Relaxed structures from a DFT study of these cases:
- the reaction Y* + Hacac(g) → Y(acac)* + H* (on O) at a top Y atom (originally bonded to 5 O) on bare bixbyite Y2O3(111)
- a top Y atom (originally bonded to 5 O) carrying 1 acac (the surface has 1 H on its O atoms) on bare bixbyite Y2O3(111)

They can include metastable forms and reference structures, such as a clean host or a free molecule. Learned potentials proposed many of the starting structures, and made any amorphous part.

A slab (C5H8O74Y48), relaxed in r2SCAN+rVV10 with the first 40 atoms held:
135
Lattice="14.9658 0 0 -7.4829 12.9608 0 0 0 27.5" pbc="T T F"
O -0.028 6.558 6
O -1.793 9.699 6
O 1.81 9.658 6
O 3.585 6.307 6.317
O -3.818 6.697 6.316
O 0.222 12.912 6.317
O 9.199 3.11 6.449
O 7.665 6.412 6.45
O 10.955 0.029 6.457
O 5.573 3.434 6.451
O 2.027 3.454 6.459
O 9.457 9.473 6.458
Y -0.003 8.639 6.75
Y 7.278 2.026 6.811
Y 9.565 5.29 6.811
Y 5.596 5.64 6.811
Y -1.866 5.791 6.893
Y 3.394 8.45 6.894
Y -1.538 11.675 6.894
Y 11.103 2.109 7.04
Y 3.754 2.286 7.041
Y 1.62 5.534 7.039
Y 7.582 8.562 7.041
Y -3.504 8.785 7.039
Y 1.873 11.597 7.039
Y 0.318 2.337 7.259
Y -5.621 11.512 7.259
Y 5.294 12.068 7.259
O 1.976 0.774 7.368
O 13.301 1.325 7.368
O 7.161 10.857 7.368
O 5.379 0.816 7.641
O 11.563 4.25 7.64
O 5.496 7.889 7.642
O -0.355 4.382 7.806
O 3.86 10.463 7.805
O -3.515 11.071 7.805
O -1.696 7.598 8.076
O 1.743 7.694 8.076
O -0.058 10.624 8.076
O 7.533 2.3 8.969
O 5.676 5.283 8.972
O 9.207 5.402 8.979
O 11.009 1.898 9.209
O 3.613 2.484 9.207
O 7.824 8.568 9.21
O 2.04 12.134 9.341
O 1.986 5.146 9.362
O -4.056 8.655 9.362
O -5.805 11.65 9.439
O 5.523 12.148 9.433
O 0.276 2.102 9.453
Y 2.142 0.882 9.814
Y 5.595 1.331 9.833
Y 11.007 4.151 9.815
Y 5.853 7.438 9.795
Y 7.177 10.665 9.802
Y 13.115 1.384 9.88
Y -0.008 4.326 10.02
Y 7.478 4.313 10.026
Y -3.736 10.801 10.014
Y 3.732 10.812 10.014
Y 9.095 1.187 10.183
Y 3.934 4.487 10.198
Y 1.822 7.27 10.212
Y 9.386 7.29 10.225
Y -2.144 7.764 10.201
Y 0.306 10.944 10.219
O -0.292 6.54 10.61
O 2.008 9.473 10.631
O -1.702 9.945 10.576
O 12.951 3.481 10.707
O 5.466 9.445 10.66
O -3.451 12.951 10.688
O 11.337 6.144 10.826
O 3.957 6.751 10.815
O 7.162 0.07 10.852
O 5.712 3.264 11.013
O 9.277 3.378 11.052
O 7.407 6.359 11.063
O 13.147 0.845 12.039
O 1.681 1.049 11.951
O 7.512 10.988 11.957
O 0.342 4.266 12.237
O -3.97 10.547 12.235
O 3.767 11.147 12.219
O 9.534 0.756 12.26
O 3.374 4.394 12.37
O 9.583 7.817 12.402
O 0.285 10.714 12.565
O 1.656 7.356 12.724
O -1.995 7.865 12.674
Y -0.321 6.321 12.787
Y -1.844 10.097 12.761
Y 2.211 9.622 12.865
Y 5.624 9.921 12.878
Y -1.642 3.099 12.993
Y 11.205 6.335 12.997
Y 3.83 6.528 12.98
Y -3.936 12.823 12.997
Y 7.518 0.041 13.116
Y 1.861 2.869 13.134
Y 9.031 9.932 13.122
Y 0.056 0.05 13.17
Y 9.328 2.967 13.247
Y 5.375 3.354 13.18
Y 7.683 6.599 13.225
Y 11.371 0.193 13.252
O 7.232 2.236 13.38
O -2.026 5.182 13.598
O 9.373 5.191 13.612
O 5.747 5.536 13.583
O 4.063 8.599 13.567
O -1.931 12.141 13.584
O 3.789 1.952 13.723
O 11.385 2.36 13.704
O 7.268 8.698 13.72
O 0.026 2.06 14.026
O -5.708 11.917 14.014
O 5.706 11.882 14.26
O 2.26 11.279 14.622
O 9.177 0.99 14.934
H 5.818 11.753 15.206
H 3.783 9.515 15.768
C 2.74 11.379 15.801
C 9.829 0.868 16.016
H 10.691 2.778 16.176
C 3.19 10.112 16.469
C 2.868 12.603 16.476
H 2.303 9.518 16.716
C 10.073 2.122 16.8
H 9.121 2.627 16.977
H 3.743 10.294 17.389
H 3.351 12.594 17.444
H 10.579 1.946 17.747

A slab (C5H8O74Y48), relaxed in r2SCAN+rVV10 with the first 40 atoms held:
135
Lattice="14.9658 0 0 -7.4829 12.9608 0 0 0 27.5" pbc="T T F"
O -0.028 6.558 6
O -1.793 9.699 6
O 1.81 9.658 6
O 3.585 6.307 6.317
O -3.818 6.697 6.316
O 0.222 12.912 6.317
O 9.199 3.11 6.449
O 7.665 6.412 6.45
O 10.955 0.029 6.457
O 5.573 3.434 6.451
O 2.027 3.454 6.459
O 9.457 9.473 6.458
Y -0.003 8.639 6.75
Y 7.278 2.026 6.811
Y 9.565 5.29 6.811
Y 5.596 5.64 6.811
Y -1.866 5.791 6.893
Y 3.394 8.45 6.894
Y -1.538 11.675 6.894
Y 11.103 2.109 7.04
Y 3.754 2.286 7.041
Y 1.62 5.534 7.039
Y 7.582 8.562 7.041
Y -3.504 8.785 7.039
Y 1.873 11.597 7.039
Y 0.318 2.337 7.259
Y -5.621 11.512 7.259
Y 5.294 12.068 7.259
O 1.976 0.774 7.368
O 13.301 1.325 7.368
O 7.161 10.857 7.368
O 5.379 0.816 7.641
O 11.563 4.25 7.64
O 5.496 7.889 7.642
O -0.355 4.382 7.806
O 3.86 10.463 7.805
O -3.515 11.071 7.805
O -1.696 7.598 8.076
O 1.743 7.694 8.076
O -0.058 10.624 8.076
O 7.533 2.3 8.969
O 5.676 5.283 8.972
O 9.207 5.402 8.978
O 11.008 1.898 9.209
O 3.613 2.484 9.207
O 7.824 8.568 9.21
O 2.04 12.134 9.341
O 1.987 5.146 9.361
O -4.056 8.655 9.362
O -5.805 11.65 9.44
O 5.523 12.148 9.433
O 0.276 2.102 9.453
Y 2.142 0.882 9.814
Y 5.595 1.331 9.832
Y 11.007 4.151 9.815
Y 5.854 7.438 9.795
Y 7.177 10.665 9.803
Y 13.115 1.384 9.879
Y -0.008 4.327 10.019
Y 7.478 4.313 10.026
Y -3.737 10.801 10.014
Y 3.732 10.812 10.014
Y 9.095 1.187 10.182
Y 3.934 4.487 10.197
Y 1.822 7.27 10.212
Y 9.386 7.29 10.225
Y -2.144 7.764 10.201
Y 0.306 10.944 10.219
O -0.292 6.541 10.61
O 2.007 9.473 10.631
O -1.701 9.945 10.576
O 12.951 3.482 10.706
O 5.466 9.445 10.661
O -3.451 12.951 10.687
O 11.337 6.144 10.825
O 3.956 6.751 10.814
O 7.161 0.07 10.852
O 5.713 3.262 11.014
O 9.277 3.377 11.053
O 7.407 6.359 11.063
O 13.148 0.845 12.038
O 1.681 1.049 11.951
O 7.511 10.988 11.958
O 0.343 4.267 12.237
O -3.97 10.546 12.235
O 3.765 11.148 12.219
O 9.532 0.757 12.259
O 3.374 4.394 12.369
O 9.583 7.817 12.402
O 0.286 10.715 12.567
O 1.656 7.357 12.725
O -1.995 7.865 12.674
Y -0.321 6.321 12.788
Y -1.845 10.097 12.761
Y 2.211 9.622 12.868
Y 5.624 9.922 12.879
Y -1.641 3.099 12.991
Y 11.205 6.334 12.997
Y 3.831 6.528 12.979
Y -3.937 12.823 12.996
Y 7.516 0.042 13.114
Y 1.861 2.869 13.134
Y 9.03 9.932 13.122
Y 0.055 0.051 13.171
Y 9.329 2.966 13.248
Y 5.374 3.354 13.18
Y 7.683 6.598 13.225
Y 11.37 0.192 13.251
O 7.233 2.236 13.39
O -2.026 5.182 13.598
O 9.373 5.19 13.612
O 5.747 5.535 13.582
O 4.064 8.599 13.566
O -1.933 12.142 13.581
O 3.789 1.952 13.722
O 11.387 2.36 13.703
O 7.267 8.697 13.72
O 0.025 2.061 14.027
O -5.709 11.917 14.014
O 5.703 11.885 14.26
O 2.274 11.264 14.634
O 9.202 0.974 14.931
H 5.805 11.761 15.208
H 3.782 9.495 15.785
C 2.751 11.365 15.813
C 9.852 0.855 16.015
H 10.799 2.72 16.167
C 3.198 10.1 16.486
C 2.878 12.59 16.486
H 2.309 9.516 16.746
C 10.122 2.115 16.781
H 9.191 2.674 16.901
H 3.761 10.285 17.4
H 3.364 12.585 17.452
H 10.576 1.939 17.754

A slab (C5H8O74Y48), relaxed in r2SCAN+rVV10 with the first 40 atoms held:
135
Lattice="14.9658 0 0 -7.4829 12.9608 0 0 0 27.5" pbc="T T F"
O -0.028 6.558 6
O -1.793 9.699 6
O 1.81 9.658 6
O 3.585 6.307 6.317
O -3.818 6.697 6.316
O 0.222 12.912 6.317
O 9.199 3.11 6.449
O 7.665 6.412 6.45
O 10.955 0.029 6.457
O 5.573 3.434 6.451
O 2.027 3.454 6.459
O 9.457 9.473 6.458
Y -0.003 8.639 6.75
Y 7.278 2.026 6.811
Y 9.565 5.29 6.811
Y 5.596 5.64 6.811
Y -1.866 5.791 6.893
Y 3.394 8.45 6.894
Y -1.538 11.675 6.894
Y 11.103 2.109 7.04
Y 3.754 2.286 7.041
Y 1.62 5.534 7.039
Y 7.582 8.562 7.041
Y -3.504 8.785 7.039
Y 1.873 11.597 7.039
Y 0.318 2.337 7.259
Y -5.621 11.512 7.259
Y 5.294 12.068 7.259
O 1.976 0.774 7.368
O 13.301 1.325 7.368
O 7.161 10.857 7.368
O 5.379 0.816 7.641
O 11.563 4.25 7.64
O 5.496 7.889 7.642
O -0.355 4.382 7.806
O 3.86 10.463 7.805
O -3.515 11.071 7.805
O -1.696 7.598 8.076
O 1.743 7.694 8.076
O -0.058 10.624 8.076
O 7.533 2.3 8.969
O 5.676 5.283 8.972
O 9.207 5.402 8.979
O 11.008 1.898 9.209
O 3.613 2.485 9.207
O 7.824 8.568 9.21
O 2.04 12.134 9.341
O 1.987 5.146 9.362
O -4.055 8.655 9.362
O -5.805 11.65 9.439
O 5.523 12.148 9.433
O 0.276 2.102 9.453
Y 2.142 0.882 9.813
Y 5.595 1.332 9.832
Y 11.007 4.151 9.815
Y 5.854 7.438 9.795
Y 7.177 10.665 9.803
Y 13.115 1.384 9.88
Y -0.008 4.326 10.02
Y 7.478 4.313 10.027
Y -3.737 10.801 10.013
Y 3.732 10.812 10.014
Y 9.095 1.187 10.182
Y 3.934 4.487 10.198
Y 1.822 7.27 10.212
Y 9.386 7.29 10.225
Y -2.144 7.764 10.201
Y 0.306 10.943 10.219
O -0.291 6.541 10.61
O 2.008 9.473 10.632
O -1.701 9.945 10.577
O 12.952 3.482 10.706
O 5.466 9.445 10.661
O -3.451 12.951 10.687
O 11.337 6.144 10.825
O 3.957 6.751 10.814
O 7.161 0.069 10.85
O 5.713 3.263 11.014
O 9.277 3.377 11.054
O 7.407 6.359 11.063
O 13.147 0.845 12.038
O 1.681 1.049 11.951
O 7.511 10.989 11.958
O 0.343 4.266 12.237
O -3.97 10.546 12.234
O 3.766 11.148 12.218
O 9.53 0.756 12.26
O 3.375 4.394 12.37
O 9.583 7.818 12.402
O 0.286 10.716 12.568
O 1.656 7.357 12.725
O -1.995 7.865 12.674
Y -0.32 6.321 12.787
Y -1.845 10.097 12.761
Y 2.213 9.623 12.867
Y 5.624 9.922 12.879
Y -1.641 3.099 12.993
Y 11.205 6.335 12.996
Y 3.831 6.528 12.979
Y -3.938 12.823 12.997
Y 7.513 0.042 13.112
Y 1.862 2.869 13.133
Y 9.03 9.932 13.122
Y 0.055 0.051 13.171
Y 9.328 2.967 13.25
Y 5.375 3.354 13.181
Y 7.683 6.599 13.225
Y 11.368 0.192 13.252
O 7.232 2.236 13.387
O -2.025 5.183 13.597
O 9.373 5.191 13.612
O 5.747 5.535 13.582
O 4.064 8.599 13.566
O -1.933 12.141 13.583
O 3.789 1.952 13.723
O 11.386 2.36 13.702
O 7.268 8.698 13.72
O 0.026 2.061 14.026
O -5.709 11.917 14.014
O 5.704 11.885 14.261
O 2.278 11.275 14.628
O 9.195 0.986 14.935
H 5.807 11.762 15.209
H 3.797 9.518 15.803
C 2.739 11.372 15.814
C 9.837 0.861 16.022
H 10.795 2.721 16.201
C 3.175 10.104 16.488
C 2.861 12.594 16.493
H 2.286 9.5 16.699
C 10.101 2.117 16.797
H 9.171 2.68 16.896
H 3.696 10.283 17.427
H 3.339 12.585 17.463
H 10.531 1.935 17.78

A slab (C5H8O74Y48), relaxed in r2SCAN+rVV10 with the first 40 atoms held:
135
Lattice="14.9658 0 0 -7.4829 12.9608 0 0 0 27.5" pbc="T T F"
O -0.028 6.558 6
O -1.793 9.699 6
O 1.81 9.658 6
O 3.585 6.307 6.317
O -3.818 6.697 6.316
O 0.222 12.912 6.317
O 9.199 3.11 6.449
O 7.665 6.412 6.45
O 10.955 0.029 6.457
O 5.573 3.434 6.451
O 2.027 3.454 6.459
O 9.457 9.473 6.458
Y -0.003 8.639 6.75
Y 7.278 2.026 6.811
Y 9.565 5.29 6.811
Y 5.596 5.64 6.811
Y -1.866 5.791 6.893
Y 3.394 8.45 6.894
Y -1.538 11.675 6.894
Y 11.103 2.109 7.04
Y 3.754 2.286 7.041
Y 1.62 5.534 7.039
Y 7.582 8.562 7.041
Y -3.504 8.785 7.039
Y 1.873 11.597 7.039
Y 0.318 2.337 7.259
Y -5.621 11.512 7.259
Y 5.294 12.068 7.259
O 1.976 0.774 7.368
O 13.301 1.325 7.368
O 7.161 10.857 7.368
O 5.379 0.816 7.641
O 11.563 4.25 7.64
O 5.496 7.889 7.642
O -0.355 4.382 7.806
O 3.86 10.463 7.805
O -3.515 11.071 7.805
O -1.696 7.598 8.076
O 1.743 7.694 8.076
O -0.058 10.624 8.076
O 7.535 2.296 8.973
O 5.681 5.286 8.971
O 9.204 5.404 8.976
O 11.009 1.903 9.207
O 3.608 2.482 9.211
O 7.827 8.567 9.207
O 2.041 12.13 9.338
O 0.276 2.112 9.447
O 1.987 5.14 9.364
O -4.055 8.655 9.365
O -5.806 11.658 9.439
O 5.523 12.157 9.438
Y 2.132 0.885 9.826
Y 5.603 1.323 9.837
Y 10.99 4.157 9.804
Y 5.855 7.452 9.804
Y 7.173 10.657 9.802
Y 13.117 1.393 9.853
Y 0 4.325 10.012
Y 7.482 4.307 10.029
Y -3.742 10.802 10.017
Y 3.731 10.796 10.017
Y 9.103 1.175 10.206
Y 3.947 4.49 10.18
Y 1.824 7.27 10.214
Y 9.383 7.29 10.222
Y -2.144 7.765 10.2
Y 0.307 10.943 10.218
O -0.29 6.523 10.619
O 1.996 9.458 10.625
O -1.707 9.943 10.573
O -2.025 3.514 10.69
O 5.472 9.457 10.665
O -3.468 12.959 10.704
O 11.335 6.146 10.824
O 3.957 6.749 10.811
O 7.167 0.065 10.856
O 5.709 3.264 11.008
O 9.283 3.377 11.057
O 7.409 6.358 11.061
O 7.568 10.963 11.944
O 13.229 0.954 12.014
O 1.64 1.099 11.977
O -3.964 10.544 12.239
O 3.709 11.137 12.196
O 9.556 0.755 12.279
O 0.317 4.208 12.272
O 3.372 4.384 12.359
O 9.593 7.812 12.399
O 0.277 10.705 12.554
O 1.656 7.331 12.721
O -1.983 7.86 12.678
Y -0.323 6.32 12.788
Y -1.84 10.1 12.761
Y -1.707 3.13 12.909
Y 2.208 9.629 12.869
Y 11.193 6.338 12.993
Y 3.843 6.55 12.978
Y 5.624 9.981 12.959
Y -3.932 12.813 13.005
Y 7.561 0.023 13.139
Y 1.937 2.893 13.098
Y 9.048 9.903 13.146
Y 5.403 3.35 13.175
Y 7.684 6.592 13.225
Y 7.475 12.859 13.164
Y 11.488 0.133 13.261
Y 9.345 2.932 13.256
O 7.237 2.228 13.353
O -2.036 5.176 13.592
O 9.382 5.179 13.606
O 5.746 5.526 13.576
O 4.047 8.603 13.577
O -1.926 12.144 13.585
O 3.796 1.962 13.741
O 11.42 2.345 13.725
O 7.283 8.679 13.72
O -5.694 11.912 14.015
O 5.723 11.913 14.043
O 0.027 2.083 14.253
O 2.178 11.318 14.613
O 9.099 1.055 14.971
H -0.14 2.004 15.196
H 3.774 9.585 15.739
C 2.675 11.415 15.788
C 9.788 0.906 16.026
H 10.751 2.77 16.155
C 3.153 10.151 16.44
C 2.801 12.63 16.475
H 2.28 9.529 16.668
C 10.11 2.154 16.797
H 9.19 2.713 16.986
H 3.697 10.337 17.364
H 3.317 12.612 17.424
H 10.623 1.958 17.736
